Hexagonal Tl3ClBr2 from first principles

The formula and the starting structure were drawn at random, so another structure may well be more stable.

GPAW relaxed the cell in PBEsol, with GPAW's PBE PAW data sets, plane waves to 550 eV, Gaussian smearing of 0.02 eV. That geometry also served for optB86b-vdW (VASP). A copy was also relaxed with the machine-learned potential MACE-MPA-0.

Computing times, on virtual CPUs of a shared server
Method | k-points | One run
PBEsol (GPAW) | 7×7×2 | 1.8 min on 2 CPUs
optB86b-vdW (VASP) | 7×7×2 | not given
MACE-MPA-0 | n/a | under 1 s on 1 CPU
One run is the wall time to compute the 6-atom cell from scratch, at fixed geometry with those k-points, plus any analysis of its bands, orbitals and charges, which differs between methods.

Spin-orbit coupling is left out of the properties listed below, though the crystal holds Tl. The formation energy's elemental references include the Br2 molecule.

The crystal is hexagonal, P-6m2 (No. 187), with a = 4.412 Å, c = 11.965 Å. Its sites are Cl 1a (0, 0, 0); Br 2h (1/3, 2/3, 0.3283); Tl 1f (2/3, 1/3, 1/2), 2i (2/3, 1/3, 0.1575).

Property | Method and value
Band gap (eV) | PBEsol gives 1.64, optB86b-vdW gives 1.82
Formation energy (eV/atom) | PBEsol gives −0.890, MACE-MPA-0 gives −1.026
Volume per atom (Å³) | PBEsol gives 33.62, MACE-MPA-0 gives 37.64
Bulk modulus (GPa) | PBEsol gives 22, MACE-MPA-0 gives 20
Harmonic-mean electron mass (m_e) | PBEsol gives 0.237, optB86b-vdW gives 0.251
Harmonic-mean hole mass (m_e) | PBEsol gives 0.33, optB86b-vdW gives 0.35
Shear modulus (GPa) | PBEsol gives 6, MACE-MPA-0 gives 5
Highest TO phonon at Γ (cm⁻¹) | PBEsol gives 144, MACE-MPA-0 gives 165

In PBEsol the gap is direct; the valence edge is mainly Br p and Tl s; the conduction edge is mainly Tl p. mBJ in the program VASP has no result, as it failed a test of convergence.

At 0 K, PBEsol finds no imaginary vibration at the zone centre.